Relaxed structures from a DFT study of W on S's site in free-standing monolayer WSSe (Janus 2H)

They can include metastable forms and reference structures, such as a clean host or a free molecule. Learned potentials proposed many of the starting structures, and made any amorphous part.

A slab (S35Se36W37, charge +2), relaxed in HSE06:
108
Lattice="19.3317 0 0 -9.6658 16.7417 0 0 0 19" pbc="T T F"
Se -0.002 1.86 7.781
Se 3.261 1.83 7.874
Se 16.075 1.832 7.882
Se 6.456 1.862 7.917
Se 9.667 1.864 7.923
Se 12.879 1.863 7.92
Se -1.604 4.694 7.882
Se 1.605 4.7 7.875
Se 4.835 4.652 7.916
Se 8.057 4.653 7.923
Se 11.276 4.653 7.925
Se 14.498 4.651 7.92
Se -3.229 7.448 7.92
Se 3.229 7.45 7.918
Se 6.447 7.442 7.924
Se 9.667 7.441 7.925
Se 12.886 7.441 7.925
Se -0.001 7.485 7.903
Se -4.836 10.229 7.924
Se -1.614 10.24 7.918
Se 1.614 10.24 7.918
Se 4.836 10.23 7.923
Se 8.057 10.229 7.924
Se 11.276 10.229 7.925
Se -6.441 13.011 7.919
Se -3.215 13.013 7.918
Se 0 13.021 7.919
Se 3.216 13.014 7.918
Se 6.44 13.011 7.919
Se 9.666 13.02 7.918
Se -8.012 15.794 7.878
Se -4.793 15.788 7.901
Se -1.6 15.81 7.917
Se 1.602 15.81 7.918
Se 4.794 15.79 7.903
Se 8.01 15.794 7.878
W 0 0.021 9.542
W -1.59 2.778 9.55
W 1.596 2.781 9.537
W 6.452 -0.001 9.609
W 9.666 0.003 9.618
W 12.88 -0.001 9.612
W 4.829 2.787 9.604
W 8.056 2.793 9.619
W 11.277 2.793 9.62
W 14.503 2.788 9.608
W -3.217 5.578 9.609
W 0.001 5.612 9.58
W 3.218 5.578 9.605
W 6.442 5.579 9.617
W 9.666 5.582 9.621
W 12.89 5.579 9.62
W -1.614 8.378 9.612
W 1.614 8.378 9.61
W 4.835 8.37 9.619
W 8.057 8.37 9.621
W 11.276 8.37 9.622
W 14.497 8.37 9.621
W -3.224 11.16 9.618
W 0 11.163 9.615
W 3.224 11.16 9.618
W 6.446 11.16 9.62
W 9.666 11.164 9.619
W 12.887 11.16 9.62
W -4.828 13.945 9.61
W 4.828 13.945 9.611
W -8.055 13.957 9.607
W -1.609 13.951 9.615
W 1.61 13.951 9.616
W 8.055 13.957 9.606
W -6.415 16.726 9.577
W 6.416 16.725 9.581
S 3.193 1.835 11.108
S 16.138 1.835 11.113
S 6.438 1.86 11.138
S 9.666 1.863 11.147
S 12.894 1.86 11.141
S -1.573 4.639 11.114
S 1.576 4.635 11.109
S 4.826 4.646 11.137
S 14.506 4.647 11.141
S 8.053 4.652 11.147
S 11.278 4.652 11.148
S -3.218 7.436 11.141
S 3.219 7.435 11.138
S 6.444 7.438 11.147
S 12.888 7.439 11.149
S 0.001 7.451 11.13
S -4.835 10.23 11.148
S -1.612 10.233 11.144
S 1.612 10.232 11.143
S 4.835 10.23 11.147
S 8.057 10.232 11.148
S 11.275 10.232 11.148
S -6.446 13.027 11.139
S -3.221 13.02 11.143
S 0 13.021 11.144
S 3.221 13.02 11.144
S 6.447 13.027 11.139
S 9.666 13.03 11.139
S -4.824 15.807 11.128
S -1.609 15.812 11.143
S 1.609 15.811 11.144
S 4.824 15.806 11.131
S 8.049 15.849 11.11
S -8.047 15.851 11.111
W 0.013 1.862 11.219
S 9.666 7.441 11.151

A slab (S35Se36W37, charge +2, net moment 2 μB), relaxed in HSE06:
108
Lattice="19.3317 0 0 -9.6658 16.7417 0 0 0 19" pbc="T T F"
Se 0.001 1.86 7.696
Se 1.606 4.728 7.731
Se 7.985 15.777 7.731
Se 3.273 1.843 7.761
Se 16.123 1.879 7.815
Se -1.621 4.629 7.815
Se 4.848 4.65 7.827
Se 6.452 7.441 7.847
Se -0.014 7.466 7.825
Se 3.23 7.456 7.828
Se -1.621 10.235 7.848
Se 1.606 10.241 7.834
Se 4.834 10.231 7.839
Se 8.059 10.224 7.847
Se -0.007 13.025 7.846
Se 3.211 13.02 7.834
Se 6.434 13.006 7.828
Se 9.673 13.008 7.826
Se -8.014 15.775 7.76
Se -4.802 15.794 7.822
Se 1.602 15.819 7.848
Se 4.805 15.811 7.825
Se 6.449 1.876 7.854
Se 9.671 1.868 7.862
Se 12.894 1.87 7.854
Se 8.065 4.651 7.859
Se 11.283 4.651 7.866
Se 14.499 4.65 7.859
Se -3.227 7.43 7.854
Se 9.674 7.436 7.861
Se 12.89 7.435 7.866
Se -4.837 10.223 7.862
Se 11.281 10.222 7.859
Se -6.455 13.009 7.854
Se -3.225 13.015 7.852
Se -1.607 15.818 7.852
W 1.619 2.808 9.366
W 9.655 16.725 9.365
W 6.434 0.006 9.54
W 12.887 0.005 9.539
W 16.125 0.001 9.487
W -1.534 2.746 9.485
W 4.807 2.804 9.524
W 14.526 2.787 9.544
W -3.205 5.559 9.544
W 0.006 5.566 9.487
W 3.217 5.567 9.5
W 6.442 5.58 9.544
W -1.616 8.369 9.539
W 1.61 8.373 9.521
W 4.834 8.37 9.535
W 8.058 8.369 9.548
W -0.003 11.162 9.538
W 3.221 11.162 9.532
W 6.445 11.16 9.535
W 9.665 11.163 9.543
W -4.843 13.957 9.54
W -1.616 13.954 9.544
W 1.609 13.954 9.538
W 4.83 13.951 9.521
W 8.064 13.962 9.499
W 11.252 13.967 9.524
W -6.436 16.737 9.48
W 9.664 0.005 9.551
W 8.054 2.795 9.558
W 11.286 2.792 9.559
W 9.669 5.58 9.56
W 12.894 5.577 9.562
W -4.829 8.362 9.559
W 11.279 8.368 9.56
W -3.227 11.16 9.551
W 12.884 11.159 9.557
S 16.198 1.842 11.026
S -1.552 4.583 11.026
S 1.577 4.601 10.992
S 0.004 7.418 11.036
S 3.213 7.423 11.043
S 6.455 13.038 11.043
S 4.855 15.819 11.037
S 8.082 15.866 10.992
S 3.107 1.812 11.07
S 6.415 1.871 11.063
S 9.668 1.862 11.083
S 12.911 1.857 11.075
S 11.282 4.649 11.089
S 14.519 4.639 11.078
S 4.812 4.655 11.053
S 8.048 4.654 11.082
S -3.207 7.422 11.074
S 6.439 7.442 11.069
S 9.664 7.442 11.085
S 12.892 7.437 11.089
S -4.833 10.228 11.083
S -1.609 10.228 11.069
S 1.611 10.226 11.059
S 4.832 10.232 11.06
S 8.052 10.235 11.069
S 11.27 10.234 11.082
S -6.468 13.04 11.062
S -3.232 13.027 11.071
S -0.001 13.022 11.067
S 3.226 13.023 11.059
S 9.652 13.036 11.052
S -4.847 15.82 11.051
S -1.621 15.817 11.071
S 1.615 15.811 11.07
S -8.07 15.933 11.07
W 0.639 1.489 11.304

A slab (S35Se36W37, net moment 2 μB), relaxed in HSE06:
108
Lattice="19.3317 0 0 -9.6658 16.7417 0 0 0 19" pbc="T T F"
Se 16.057 1.824 7.746
Se 0.014 1.852 7.703
Se -1.606 4.714 7.746
Se 3.238 1.851 7.795
Se 12.879 1.864 7.844
Se 4.844 4.649 7.837
Se 14.502 4.648 7.839
Se 1.628 4.676 7.777
Se -3.23 7.447 7.844
Se 3.233 7.449 7.829
Se 0.004 7.48 7.809
Se -1.618 10.243 7.844
Se 1.611 10.243 7.835
Se 4.836 10.229 7.842
Se -0.008 13.026 7.847
Se 3.212 13.015 7.835
Se 6.442 13.008 7.829
Se 9.672 13.012 7.836
Se -8.039 15.802 7.795
Se -4.826 15.808 7.841
Se 1.597 15.812 7.844
Se 4.802 15.789 7.81
Se 8.041 15.784 7.776
Se 6.444 1.863 7.853
Se 9.663 1.863 7.861
Se 8.062 4.648 7.86
Se 11.281 4.649 7.862
Se 6.452 7.438 7.851
Se 9.673 7.437 7.863
Se 12.891 7.438 7.862
Se -4.837 10.232 7.86
Se 8.061 10.225 7.851
Se 11.282 10.226 7.86
Se -6.446 13.02 7.853
Se -3.226 13.023 7.854
Se -1.614 15.815 7.854
W -0.02 0.032 9.448
W -1.6 2.784 9.362
W 1.573 2.792 9.448
W 3.21 0.007 9.506
W 6.438 0.002 9.544
W 9.663 0 9.548
W 4.814 2.792 9.527
W 14.523 2.778 9.514
W -3.2 5.566 9.514
W 0.017 5.595 9.47
W 3.221 5.58 9.511
W 6.443 5.579 9.544
W 12.901 5.573 9.55
W -1.607 8.374 9.526
W 1.616 8.377 9.519
W 4.834 8.37 9.536
W 8.058 8.369 9.549
W -3.223 11.164 9.548
W -0.001 11.163 9.536
W 3.222 11.161 9.533
W 6.445 11.161 9.536
W 9.667 11.162 9.544
W 4.83 13.944 9.519
W -4.838 13.956 9.544
W -1.615 13.954 9.546
W 1.609 13.951 9.536
W 8.055 13.952 9.51
W 11.266 13.967 9.527
W 3.221 16.737 9.526
W 6.44 16.72 9.47
W 8.05 2.79 9.554
W 11.282 2.787 9.552
W 9.671 5.578 9.557
W -4.828 8.368 9.552
W 11.282 8.368 9.557
W -6.446 11.165 9.554
S 16.213 1.822 10.99
S 3.142 1.861 11.026
S -1.526 4.581 10.99
S 1.578 4.62 11.008
S 0.009 7.43 11.03
S 3.215 7.432 11.049
S 6.448 13.032 11.049
S 4.846 15.809 11.03
S -8.096 15.88 11.026
S 8.065 15.855 11.008
S 6.419 1.864 11.068
S 9.667 1.858 11.077
S 12.917 1.853 11.056
S 4.815 4.649 11.054
S 11.289 4.645 11.079
S 14.534 4.63 11.052
S 8.05 4.65 11.078
S -3.201 7.419 11.056
S 6.439 7.44 11.07
S 9.667 7.44 11.081
S 12.898 7.433 11.079
S -4.831 10.231 11.077
S -1.606 10.226 11.064
S 1.612 10.228 11.057
S 4.832 10.232 11.061
S 8.053 10.236 11.07
S 11.275 10.235 11.078
S -6.459 13.041 11.068
S -3.227 13.026 11.073
S 0.001 13.021 11.066
S 3.225 13.021 11.057
S 9.659 13.038 11.054
S -4.855 15.824 11.056
S -1.617 15.814 11.073
S 1.617 15.81 11.064
W -0.191 1.972 11.297

A slab (S35Se36W37), relaxed in HSE06:
108
Lattice="19.3317 0 0 -9.6658 16.7417 0 0 0 19" pbc="T T F"
Se 1.62 4.82 7.769
Se 7.925 15.725 7.772
Se 0.064 1.823 7.911
Se 4.86 4.65 7.931
Se 6.465 7.438 7.929
Se -0.024 7.493 7.92
Se 3.236 7.505 7.896
Se 4.822 10.24 7.907
Se 8.067 10.21 7.928
Se 1.585 10.267 7.919
Se 3.182 13.031 7.92
Se 6.4 12.98 7.895
Se 9.681 12.99 7.93
Se -8.012 15.773 7.946
Se 4.783 15.81 7.921
Se 3.253 1.836 7.96
Se 6.441 1.873 7.998
Se 9.676 1.867 7.993
Se 12.916 1.869 7.985
Se 16.173 1.862 7.977
Se -1.579 4.596 7.98
Se 8.082 4.64 7.972
Se 11.311 4.639 7.994
Se 14.54 4.627 8.004
Se -3.214 7.411 7.984
Se 9.697 7.42 7.967
Se 12.915 7.413 7.994
Se -4.832 10.214 7.991
Se -1.637 10.249 7.964
Se 11.3 10.206 7.97
Se -6.45 13.006 7.994
Se -3.247 13.031 7.993
Se -0.035 13.044 7.96
Se -4.841 15.814 7.998
Se -1.634 15.83 7.995
Se 1.584 15.828 7.965
W 1.665 3.032 9.514
W 9.519 16.566 9.505
W 0.051 5.627 9.594
W 3.233 5.647 9.576
W 6.454 5.591 9.636
W 1.612 8.407 9.602
W 4.841 8.394 9.606
W 8.065 8.363 9.634
W 6.431 11.146 9.605
W 9.662 11.141 9.635
W -0.012 11.178 9.643
W 3.21 11.171 9.61
W 4.808 13.936 9.602
W 8.008 13.912 9.574
W 1.593 13.957 9.643
W 6.438 16.683 9.594
W 6.422 0.011 9.696
W 9.657 0.007 9.68
W -1.474 2.708 9.675
W 4.817 2.826 9.663
W 8.061 2.797 9.684
W 11.3 2.783 9.687
W 14.552 2.76 9.681
W -3.169 5.551 9.68
W 9.684 5.573 9.673
W 12.921 5.56 9.693
W -4.814 8.352 9.685
W -1.61 8.386 9.653
W 11.291 8.354 9.672
W 12.886 11.145 9.681
W -3.231 11.165 9.679
W 11.244 13.934 9.661
W -4.851 13.958 9.694
W -1.629 13.962 9.678
W -6.445 16.722 9.698
W 3.213 16.735 9.654
W 0.679 1.479 11.112
S 4.814 4.712 11.147
S 1.642 4.774 11.134
S 0.024 7.467 11.144
S 3.228 7.483 11.124
S 6.439 7.457 11.15
S 1.614 10.245 11.148
S 4.824 10.239 11.136
S 8.038 10.225 11.149
S 3.216 13.017 11.148
S 6.417 12.999 11.124
S 9.605 13 11.144
S 7.983 15.732 11.126
S 4.831 15.782 11.143
S 12.924 1.837 11.2
S 16.218 1.779 11.168
S 3.131 1.893 11.186
S 6.423 1.89 11.204
S 9.674 1.863 11.21
S -1.485 4.599 11.164
S 11.295 4.643 11.211
S 14.554 4.619 11.21
S 8.052 4.667 11.19
S -3.183 7.422 11.2
S 9.664 7.44 11.186
S 12.903 7.426 11.21
S -4.83 10.218 11.208
S -1.603 10.24 11.186
S 11.261 10.22 11.189
S -6.475 13.014 11.202
S -3.233 13.023 11.21
S -0.004 13.025 11.183
S -8.132 15.844 11.195
S -4.841 15.811 11.231
S -1.62 15.82 11.21
S 1.61 15.803 11.187

A slab (S35Se36W37, charge -1, net moment 1 μB), relaxed in r2SCAN+rVV10:
108
Lattice="19.4011 0 0 -9.7005 16.8018 0 0 0 19" pbc="T T F"
Se 1.63 4.842 7.757
Se 7.942 15.77 7.759
Se 3.276 1.847 7.947
Se 4.884 4.672 7.921
Se -0.022 7.515 7.926
Se 3.248 7.537 7.886
Se 6.491 7.466 7.92
Se 8.097 10.246 7.92
Se 1.586 10.303 7.921
Se 4.835 10.277 7.901
Se 6.415 13.021 7.887
Se 9.713 13.035 7.921
Se 3.188 13.077 7.921
Se -8.044 15.838 7.945
Se 4.799 15.864 7.927
Se 0.081 1.819 7.991
Se 6.47 1.879 7.994
Se 9.715 1.869 7.991
Se 12.965 1.868 7.984
Se 16.234 1.857 7.978
Se -1.575 4.615 7.978
Se 14.601 4.638 8.005
Se 8.119 4.656 7.965
Se 11.359 4.651 7.99
Se -3.219 7.44 7.984
Se 9.737 7.446 7.959
Se 12.968 7.439 7.99
Se 11.344 10.242 7.964
Se -4.845 10.253 7.991
Se -1.643 10.287 7.968
Se -6.475 13.057 7.993
Se -3.264 13.083 7.999
Se -0.04 13.092 7.965
Se -4.871 15.88 8.008
Se -1.646 15.887 8
Se 1.587 15.882 7.968
W 1.743 3.076 9.523
W 9.531 16.554 9.523
W 0.063 5.642 9.602
W 6.485 5.614 9.63
W 3.253 5.681 9.573
W 1.622 8.437 9.606
W 4.86 8.426 9.602
W 8.097 8.393 9.628
W 3.219 11.21 9.613
W 6.45 11.181 9.602
W 9.698 11.177 9.63
W 8.025 13.944 9.573
W 4.822 13.979 9.607
W 6.463 16.729 9.603
W 3.226 0.001 9.714
W 6.443 0.016 9.703
W 9.691 0.005 9.686
W -1.506 2.736 9.698
W 4.843 2.837 9.659
W 8.096 2.808 9.682
W 11.344 2.789 9.688
W 14.603 2.76 9.683
W -3.173 5.576 9.683
W 9.725 5.592 9.669
W 12.972 5.578 9.692
W -4.828 8.383 9.688
W -1.614 8.418 9.661
W 11.337 8.383 9.669
W -3.242 11.207 9.686
W -0.013 11.218 9.651
W 12.933 11.185 9.682
W -4.876 14.013 9.703
W -1.638 14.014 9.687
W 1.596 14.005 9.651
W 11.282 13.987 9.659
W 3.221 16.791 9.662
W 0.645 1.497 11.02
S 4.844 4.732 11.145
S 3.248 7.515 11.131
S 6.466 7.484 11.148
S 4.841 10.273 11.139
S 8.069 10.259 11.147
S 6.434 13.032 11.131
S 9.641 13.04 11.145
S 12.969 1.841 11.21
S 16.268 1.782 11.183
S 3.177 1.919 11.219
S 6.451 1.904 11.209
S 9.711 1.871 11.216
S -1.492 4.622 11.182
S 14.61 4.633 11.212
S 8.087 4.686 11.19
S 11.34 4.658 11.213
S 1.673 4.797 11.152
S -3.194 7.45 11.209
S 0.029 7.493 11.153
S 9.702 7.466 11.185
S 12.953 7.452 11.213
S -4.848 10.256 11.215
S -1.609 10.278 11.198
S 1.62 10.281 11.157
S 11.302 10.255 11.19
S -6.506 13.061 11.209
S -3.25 13.073 11.221
S -0.007 13.072 11.195
S 3.224 13.059 11.157
S 4.844 15.831 11.153
S 8.002 15.756 11.151
S -8.158 15.886 11.22
S -4.868 15.878 11.243
S -1.63 15.88 11.221
S 1.612 15.857 11.198

A slab (S35Se36W37, charge -1, net moment 3 μB), relaxed in r2SCAN+rVV10:
108
Lattice="19.4011 0 0 -9.7005 16.8018 0 0 0 19" pbc="T T F"
Se 0 1.867 7.743
Se 3.263 1.855 7.753
Se 6.476 1.866 7.805
Se 9.7 1.866 7.817
Se 12.925 1.865 7.806
Se 16.141 1.854 7.756
Se -1.62 4.696 7.757
Se 1.619 4.698 7.755
Se 4.854 4.67 7.801
Se 8.086 4.667 7.817
Se 11.316 4.667 7.817
Se 14.547 4.669 7.802
Se -3.236 7.475 7.806
Se 0.001 7.487 7.795
Se 3.237 7.476 7.807
Se 6.468 7.47 7.817
Se 9.701 7.468 7.821
Se 12.934 7.469 7.817
Se -4.849 10.268 7.817
Se -1.616 10.273 7.812
Se 1.618 10.273 7.812
Se 4.851 10.268 7.817
Se 8.083 10.267 7.818
Se 11.319 10.266 7.818
Se -6.461 13.061 7.806
Se -3.228 13.064 7.812
Se 0 13.068 7.815
Se 3.229 13.064 7.812
Se 6.462 13.061 7.806
Se 9.702 13.064 7.802
Se -8.06 15.852 7.756
Se -4.833 15.858 7.793
Se -1.611 15.865 7.811
Se 1.612 15.865 7.812
Se 4.833 15.858 7.795
Se 8.06 15.85 7.755
W -0.001 0 9.441
W -1.617 2.801 9.441
W 1.62 2.801 9.437
W 4.85 2.797 9.487
W 8.083 2.798 9.512
W 11.318 2.798 9.513
W 14.552 2.796 9.488
W -3.23 5.601 9.489
W -0.001 5.612 9.473
W 3.23 5.601 9.489
W 6.466 5.6 9.509
W 9.701 5.6 9.517
W 12.936 5.599 9.51
W -4.847 8.401 9.513
W -1.616 8.404 9.504
W 1.617 8.404 9.504
W 4.848 8.401 9.513
W 8.084 8.402 9.517
W 11.319 8.401 9.517
W -6.465 11.203 9.513
W -3.231 11.202 9.513
W 0.001 11.202 9.512
W 3.232 11.202 9.513
W 6.466 11.203 9.514
W 9.701 11.203 9.51
W -8.08 14.005 9.489
W -4.846 14 9.503
W -1.615 14.001 9.512
W 1.616 14.001 9.512
W 4.847 13.999 9.504
W 8.082 14.004 9.489
W -6.456 16.797 9.471
W -3.23 16.8 9.502
W 0 16.799 9.513
W 3.23 16.799 9.503
W 6.458 16.796 9.472
S 3.19 1.859 10.999
S 6.454 1.865 11.032
S 9.7 1.865 11.042
S 12.946 1.864 11.033
S 16.213 1.859 11
S -1.589 4.631 11.001
S 1.586 4.63 11
S 4.838 4.66 11.023
S 8.079 4.665 11.042
S 11.321 4.664 11.043
S 14.563 4.659 11.024
S -3.225 7.457 11.033
S 0 7.462 11.024
S 3.226 7.457 11.033
S 6.464 7.465 11.043
S 9.701 7.467 11.046
S 12.939 7.464 11.043
S -4.848 10.268 11.042
S -1.615 10.266 11.041
S 1.616 10.266 11.041
S 4.849 10.269 11.043
S 8.085 10.273 11.043
S 11.318 10.273 11.043
S -6.471 13.08 11.033
S -3.234 13.07 11.04
S 0 13.068 11.042
S 3.235 13.07 11.041
S 6.472 13.08 11.033
S 9.702 13.083 11.024
S -8.099 15.913 11
S -4.855 15.872 11.023
S -1.619 15.868 11.04
S 1.619 15.868 11.04
S 4.855 15.871 11.024
S 8.1 15.911 11
W 0.007 1.868 11.257

A slab (S35Se36W37, charge -1, net moment 1 μB), relaxed in r2SCAN+rVV10:
108
Lattice="19.4011 0 0 -9.7005 16.8018 0 0 0 19" pbc="T T F"
Se -0.005 1.869 7.753
Se 3.263 1.851 7.786
Se 6.475 1.864 7.833
Se 9.7 1.865 7.844
Se 12.926 1.866 7.833
Se 16.14 1.856 7.786
Se -1.621 4.696 7.786
Se 1.618 4.692 7.79
Se 4.853 4.668 7.83
Se 8.085 4.666 7.845
Se 11.315 4.667 7.844
Se 14.546 4.669 7.829
Se -3.237 7.475 7.834
Se 0 7.486 7.822
Se 3.235 7.474 7.834
Se 6.467 7.469 7.845
Se 9.7 7.467 7.848
Se 12.933 7.469 7.844
Se -4.85 10.268 7.844
Se -1.617 10.272 7.839
Se 1.617 10.272 7.84
Se 4.849 10.268 7.844
Se 8.082 10.267 7.845
Se 11.318 10.267 7.845
Se -6.462 13.062 7.834
Se -3.227 13.064 7.839
Se 0.001 13.067 7.842
Se 3.23 13.065 7.84
Se 6.462 13.062 7.834
Se 9.701 13.065 7.83
Se -8.057 15.851 7.787
Se -4.828 15.855 7.818
Se -1.61 15.865 7.839
Se 1.613 15.865 7.839
Se 4.835 15.859 7.822
Se 8.063 15.854 7.79
W 0.003 0.019 9.481
W -1.614 2.799 9.473
W 1.603 2.786 9.479
W 4.852 2.797 9.518
W 8.082 2.796 9.54
W 11.318 2.798 9.54
W 14.55 2.798 9.517
W -3.233 5.602 9.517
W -0.004 5.614 9.503
W 3.232 5.602 9.518
W 6.465 5.599 9.537
W 9.7 5.599 9.543
W 12.935 5.6 9.537
W -4.848 8.401 9.54
W -1.616 8.404 9.531
W 1.616 8.404 9.532
W 4.846 8.401 9.54
W 8.082 8.401 9.544
W 11.318 8.401 9.544
W -6.465 11.204 9.541
W -3.231 11.201 9.54
W 0 11.202 9.539
W 3.232 11.202 9.54
W 6.465 11.204 9.54
W 9.701 11.203 9.537
W -8.081 14.001 9.519
W -4.845 13.999 9.531
W -1.614 14 9.539
W 1.616 14 9.539
W 4.847 14 9.531
W 8.081 14.001 9.518
W -6.444 16.789 9.503
W -3.229 16.798 9.531
W 0.001 16.799 9.54
W 3.231 16.8 9.531
W 6.454 16.797 9.503
S 3.194 1.854 11.031
S 16.208 1.861 11.031
S -1.592 4.635 11.031
S 1.586 4.632 11.029
S -8.093 15.909 11.031
S 8.098 15.911 11.029
S 6.456 1.863 11.061
S 9.701 1.864 11.069
S 12.945 1.865 11.061
S 4.839 4.66 11.053
S 8.08 4.664 11.069
S 11.321 4.665 11.069
S 14.561 4.661 11.053
S -3.227 7.459 11.061
S 0 7.463 11.054
S 3.225 7.458 11.062
S 6.462 7.465 11.069
S 9.7 7.467 11.072
S 12.937 7.465 11.069
S -4.848 10.268 11.069
S -1.615 10.265 11.068
S 1.616 10.266 11.068
S 4.848 10.268 11.07
S 8.083 10.272 11.069
S 11.317 10.272 11.069
S -6.47 13.079 11.062
S -3.233 13.068 11.068
S 0.001 13.067 11.07
S 3.235 13.069 11.068
S 6.47 13.079 11.062
S 9.701 13.081 11.053
S -4.848 15.866 11.056
S -1.617 15.867 11.068
S 1.62 15.868 11.068
S 4.854 15.87 11.054
W 0.015 1.86 11.247

A slab (S35Se36W37, charge -1, net moment 1 μB), relaxed in HSE06:
108
Lattice="19.3317 0 0 -9.6658 16.7417 0 0 0 19" pbc="T T F"
Se 1.624 4.828 7.761
Se 7.909 15.712 7.763
Se 4.867 4.655 7.923
Se 6.468 7.44 7.918
Se -0.023 7.488 7.926
Se 3.236 7.513 7.884
Se 4.816 10.241 7.898
Se 8.068 10.21 7.918
Se 1.579 10.268 7.919
Se 3.175 13.032 7.92
Se 6.389 12.973 7.885
Se 9.679 12.988 7.924
Se 4.781 15.809 7.928
Se 0.081 1.812 8.002
Se 3.267 1.839 7.955
Se 6.447 1.872 7.996
Se 9.68 1.864 7.992
Se 12.918 1.863 7.986
Se 16.176 1.853 7.982
Se -1.571 4.596 7.981
Se 8.09 4.639 7.964
Se 11.318 4.636 7.99
Se 14.548 4.622 8.007
Se -3.209 7.413 7.985
Se 9.702 7.42 7.959
Se 12.921 7.412 7.99
Se -4.829 10.217 7.992
Se 11.304 10.206 7.964
Se -1.638 10.25 7.968
Se -6.452 13.011 7.996
Se -3.252 13.037 8.001
Se -0.041 13.046 7.965
Se -8.013 15.781 7.955
Se -4.854 15.823 8.013
Se -1.64 15.83 8.001
Se 1.581 15.826 7.969
W 1.737 3.067 9.525
W 9.494 16.494 9.525
W 0.059 5.624 9.6
W 6.463 5.595 9.625
W 3.244 5.666 9.568
W 1.616 8.409 9.6
W 4.842 8.397 9.595
W 8.067 8.364 9.622
W 6.426 11.14 9.595
W 9.662 11.137 9.626
W -0.014 11.179 9.646
W 3.207 11.17 9.607
W 4.803 13.929 9.601
W 7.992 13.889 9.569
W 1.589 13.955 9.646
W 6.437 16.669 9.601
W 3.217 0 9.718
W 6.422 0.016 9.702
W 9.656 0.005 9.683
W -1.505 2.729 9.696
W 4.828 2.83 9.657
W 8.067 2.799 9.679
W 11.302 2.781 9.685
W 14.549 2.752 9.682
W -3.164 5.556 9.682
W 9.69 5.573 9.665
W 12.924 5.559 9.689
W -4.812 8.353 9.685
W -1.609 8.388 9.657
W 11.295 8.353 9.665
W 12.886 11.145 9.679
W -3.231 11.167 9.683
W 11.241 13.934 9.658
W -4.857 13.962 9.702
W -1.632 13.964 9.684
W 3.208 16.731 9.658
W 0.657 1.483 11.022
S 4.826 4.72 11.137
S 1.67 4.789 11.144
S 0.029 7.468 11.145
S 3.237 7.492 11.121
S 6.442 7.46 11.138
S 1.614 10.245 11.148
S 4.823 10.237 11.129
S 8.038 10.222 11.138
S 3.212 13.012 11.148
S 6.407 12.983 11.122
S 9.602 12.991 11.137
S 7.967 15.692 11.144
S 4.825 15.773 11.146
S 12.921 1.835 11.203
S 16.206 1.775 11.178
S 3.173 1.914 11.216
S 6.431 1.899 11.203
S 9.676 1.865 11.208
S -1.488 4.609 11.177
S 11.298 4.643 11.206
S 14.555 4.618 11.206
S 8.057 4.671 11.182
S -3.183 7.424 11.202
S 9.666 7.44 11.176
S 12.905 7.426 11.206
S -4.831 10.219 11.208
S -1.604 10.241 11.19
S 11.26 10.218 11.182
S -6.483 13.012 11.203
S -3.237 13.025 11.215
S -0.006 13.025 11.187
S -8.126 15.824 11.218
S -4.845 15.818 11.239
S -1.622 15.823 11.215
S 1.606 15.8 11.191

A slab (S35Se36W37, charge -1, net moment 3 μB), relaxed in HSE06:
108
Lattice="19.3317 0 0 -9.6658 16.7417 0 0 0 19" pbc="T T F"
Se 16.082 1.849 7.727
Se 0.001 1.86 7.721
Se 3.249 1.85 7.727
Se -1.615 4.679 7.728
Se 1.614 4.681 7.727
Se -8.03 15.794 7.726
Se 8.032 15.793 7.726
Se 6.451 1.86 7.778
Se 9.665 1.86 7.789
Se 12.879 1.859 7.778
Se 4.836 4.653 7.774
Se 8.056 4.651 7.79
Se 11.275 4.65 7.79
Se 14.495 4.652 7.774
Se -3.224 7.447 7.779
Se 3.225 7.449 7.778
Se 6.445 7.443 7.789
Se 9.667 7.441 7.794
Se 12.888 7.442 7.79
Se 0 7.458 7.768
Se -4.831 10.231 7.79
Se -1.611 10.236 7.785
Se 1.612 10.237 7.784
Se 4.834 10.232 7.789
Se 8.055 10.23 7.789
Se 11.279 10.23 7.79
Se -6.438 13.015 7.779
Se -3.217 13.018 7.785
Se 0 13.021 7.787
Se 3.218 13.018 7.784
Se 6.44 13.015 7.778
Se 9.667 13.017 7.773
Se -4.818 15.803 7.767
Se -1.607 15.809 7.784
Se 1.605 15.809 7.784
Se 4.817 15.802 7.767
W 3.228 -0.002 9.438
W 1.617 2.794 9.402
W 17.714 2.792 9.402
W -0.001 5.587 9.439
W 6.439 16.738 9.437
W 9.667 16.734 9.4
W 6.446 -0.001 9.471
W 4.83 2.788 9.456
W 8.053 2.788 9.481
W 11.277 2.788 9.481
W 14.5 2.786 9.456
W -3.218 5.579 9.457
W 3.217 5.581 9.456
W 6.442 5.58 9.477
W 9.666 5.579 9.485
W 12.89 5.579 9.478
W -4.829 8.37 9.481
W -1.61 8.374 9.471
W 1.611 8.375 9.471
W 4.831 8.372 9.48
W 8.055 8.372 9.485
W 11.279 8.371 9.485
W -6.441 11.164 9.481
W -3.219 11.162 9.481
W 0.001 11.162 9.48
W 3.222 11.162 9.48
W 6.444 11.164 9.48
W 9.667 11.164 9.477
W 4.831 13.95 9.47
W -8.052 13.956 9.456
W -4.829 13.95 9.471
W -1.61 13.951 9.48
W 1.611 13.951 9.479
W 8.054 13.955 9.456
W -0.001 16.74 9.48
W 3.219 16.739 9.47
S 3.175 1.855 10.964
S 6.43 1.859 10.997
S 9.665 1.858 11.006
S 12.9 1.858 10.996
S 16.156 1.853 10.963
S -1.582 4.611 10.963
S 1.582 4.613 10.964
S 4.82 4.644 10.988
S 8.05 4.648 11.006
S 11.281 4.648 11.007
S 14.511 4.642 10.988
S -3.213 7.429 10.997
S 0.001 7.432 10.987
S 3.215 7.431 10.996
S 6.44 7.439 11.006
S 9.667 7.441 11.01
S 12.893 7.438 11.007
S -4.83 10.232 11.007
S -1.609 10.228 11.005
S 1.611 10.229 11.005
S 4.833 10.233 11.006
S 8.056 10.237 11.006
S 11.278 10.236 11.007
S -6.448 13.034 10.996
S -3.223 13.023 11.005
S 0.001 13.021 11.006
S 3.224 13.024 11.004
S 6.45 13.034 10.996
S 9.667 13.037 10.988
S -4.841 15.817 10.986
S -1.614 15.812 11.004
S 1.613 15.812 11.004
S 4.841 15.816 10.985
S -8.072 15.856 10.962
S 8.074 15.856 10.962
W 0 1.858 11.279
